Relaxed surfaces of CuIr2B (P63/mmc)

Miller indices refer to the conventional cell with roughly a = 2.8 Å, c = 14.5 Å. A slab's termination, or an adsorbate's site, needn't be the most stable one. Unless it was free, the lattice is the bulk crystal's, which may come from another functional.

A (0001) slab (2 B, 2 Cu and 4 Ir atoms), relaxed in r2SCAN with the first 3 atoms held:
8
Lattice="2.7536 0 0 -1.3768 2.3847 0 0 0 26.6673" pbc="T T F"
Cu 0 0 12.263
Ir 0 1.59 14.405
B 0 0 15.885
Ir 1.377 0.795 7.145
B 0 0 8.603
Ir 1.377 0.795 10.135
Ir 0 1.59 17.362
Cu 0 0 19.477

A (10-10) slab (10 B, 10 Cu and 20 Ir atoms), relaxed in r2SCAN:
40
Lattice="2.7536 0 0 0 14.4891 0 0 0 25.4487" pbc="T T F"
B 1.377 10.867 7.04
Ir 0 9.359 7.396
Ir 0 12.374 7.396
B 1.377 3.622 7.941
Cu 1.377 0.032 8.133
Cu 1.377 7.213 8.133
Ir 0 2.194 8.61
Ir 0 5.051 8.61
Ir 1.377 9.4 9.659
Ir 1.377 12.334 9.659
B 0 3.622 10.234
Cu 0 0.002 10.377
Cu 0 7.242 10.377
B 0 10.867 10.399
Ir 1.377 2.146 11.039
Ir 1.377 5.099 11.039
Ir 0 9.396 12.026
Ir 0 12.338 12.026
B 1.377 3.622 12.623
Cu 1.377 0 12.724
Cu 1.377 7.245 12.724
B 1.377 10.867 12.826
Ir 0 2.151 13.423
Ir 0 5.093 13.423
Ir 1.377 9.39 14.41
Ir 1.377 12.343 14.41
B 0 3.622 15.05
Cu 0 7.247 15.072
Cu 0 14.487 15.072
B 0 10.867 15.215
Ir 1.377 2.155 15.79
Ir 1.377 5.089 15.79
Ir 0 9.438 16.838
Ir 0 12.295 16.838
Cu 1.377 7.276 17.316
Cu 1.377 14.458 17.316
B 1.377 10.867 17.507
Ir 0 2.115 18.052
Ir 0 5.13 18.052
B 1.377 3.622 18.408

A (10-11) slab (20 B, 20 Cu and 40 Ir atoms), relaxed in r2SCAN:
80
Lattice="2.7536 0 0 0 29.3681 0 0 0 26.0853" pbc="T T F"
Cu 0 29.32 7.634
B 0 3.593 7.773
B 1.377 18.222 7.855
B 1.377 25.51 7.874
B 0 10.849 7.955
Ir 1.377 9.311 8.087
Ir 0 23.977 8.057
Ir 1.377 2.084 8.215
Ir 0 16.743 8.35
Ir 0 26.941 8.422
Cu 0 7.089 8.502
Ir 1.377 12.282 8.53
Cu 1.377 21.753 8.471
Ir 1.377 4.893 8.671
Ir 0 19.57 8.694
Cu 0 14.32 9.477
Cu 1.377 28.962 9.654
B 1.377 3.208 10.041
B 0 17.84 10.101
Ir 0 9.022 10.331
Ir 1.377 23.676 10.3
Ir 0 1.621 10.615
Cu 1.377 6.758 10.725
Ir 1.377 16.233 10.682
Cu 0 21.415 10.72
Ir 1.377 26.58 10.699
Ir 0 11.934 10.773
Ir 0 4.526 11.076
Ir 1.377 19.177 11.094
B 0 25.02 11.228
B 1.377 10.358 11.283
Cu 1.377 13.898 11.905
Cu 0 28.577 11.858
B 0 2.803 12.412
B 1.377 17.477 12.46
Ir 0 23.301 12.629
Ir 1.377 8.623 12.656
Ir 1.377 1.214 12.959
Cu 0 6.374 13.043
Ir 0 15.898 13.028
Cu 1.377 21.058 13.043
Ir 1.377 11.533 13.126
Ir 0 26.218 13.057
Ir 1.377 4.124 13.43
Ir 0 18.815 13.457
B 1.377 24.639 13.626
B 0 9.944 13.673
Cu 0 13.539 14.227
Cu 1.377 28.218 14.18
B 1.377 2.389 14.802
B 0 17.096 14.858
Ir 0 8.221 15.009
Ir 1.377 22.939 14.991
Ir 0 0.813 15.312
Cu 1.377 5.99 15.36
Ir 1.377 15.536 15.387
Cu 0 20.7 15.366
Ir 1.377 25.883 15.404
Ir 0 11.127 15.471
Ir 0 3.726 15.754
Ir 1.377 18.44 15.786
B 1.377 9.54 16.044
B 0 24.276 15.984
Cu 1.377 13.154 16.431
Cu 0 27.795 16.608
Ir 1.377 7.855 17.415
Ir 0 22.546 17.391
Ir 1.377 0.466 17.555
Cu 0 5.659 17.583
Cu 1.377 20.362 17.614
Ir 0 15.174 17.664
Ir 0 25.373 17.735
Ir 1.377 10.663 17.87
Ir 1.377 3.437 17.998
Ir 0 18.139 18.029
B 0 1.898 18.131
B 1.377 16.606 18.211
B 1.377 23.893 18.23
B 0 9.154 18.312
Cu 0 12.796 18.451

A (20-21) slab (18 B, 18 Cu and 36 Ir atoms), relaxed in r2SCAN with the first 29 atoms held:
72
Lattice="2.7536 0 0 1.3768 29.0762 0 0 0 25.0599" pbc="T T F"
Ir 1.377 1.678 10.527
Cu 2.754 14.049 10.747
Ir 1.377 23.469 10.725
Ir 1.377 4.629 10.77
B 2.754 17.659 11.045
Ir 1.377 26.42 10.968
Cu 2.754 21.269 11.342
B 2.754 24.879 11.639
Ir 1.377 16.119 11.715
Ir 2.754 8.833 11.913
Cu 2.754 28.489 11.936
Ir 1.377 19.069 11.958
B 1.377 3.023 12.233
Ir 2.754 11.784 12.156
Cu 1.377 6.633 12.53
B 1.377 10.243 12.827
Ir 2.754 1.483 12.904
Ir 2.754 4.434 13.146
Cu 1.377 13.854 13.124
Ir 2.754 23.274 13.102
Ir 2.754 26.224 13.345
B 1.377 17.464 13.421
Cu 1.377 21.074 13.718
B 1.377 24.684 14.015
Ir 2.754 15.923 14.092
Ir 1.377 8.638 14.29
Ir 2.754 18.874 14.335
Cu 1.377 28.294 14.312
Ir 1.377 11.589 14.533
B 1.377 10.74 7.091
Ir 2.754 9.206 7.304
B 1.377 3.452 7.582
Ir 2.754 12.218 7.562
Cu 1.377 7.003 7.887
Ir 2.754 2.008 8.177
Ir 2.754 4.849 8.329
B 1.377 25.127 8.276
Cu 1.377 14.292 8.508
Ir 2.754 23.591 8.485
B 1.377 17.846 8.75
Ir 2.754 26.611 8.717
Cu 1.377 21.389 9.081
Ir 2.754 16.374 9.287
Ir 2.754 19.214 9.519
Cu 1.377 28.733 9.494
Ir 1.377 9.04 9.563
Ir 1.377 11.97 9.807
B 2.754 3.236 9.85
Cu 2.754 6.827 10.171
B 2.754 10.443 10.418
B 2.754 2.824 14.641
Cu 2.754 6.446 14.887
B 2.754 10.044 15.217
Ir 1.377 1.3 15.256
Cu 2.754 13.661 15.359
Ir 1.377 4.231 15.493
Ir 1.377 23.139 15.543
Ir 1.377 25.98 15.774
Cu 2.754 20.963 15.972
B 2.754 24.508 16.311
Ir 1.377 15.776 16.395
Ir 1.377 18.768 16.574
Cu 2.754 28.062 16.556
Ir 2.754 8.463 16.719
B 2.754 17.243 16.838
Ir 2.754 11.3 16.959
Cu 1.377 6.289 17.144
Cu 1.377 13.473 17.396
Ir 2.754 1.067 17.503
B 1.377 9.827 17.51
Ir 2.754 4.086 17.752
B 1.377 2.55 17.962
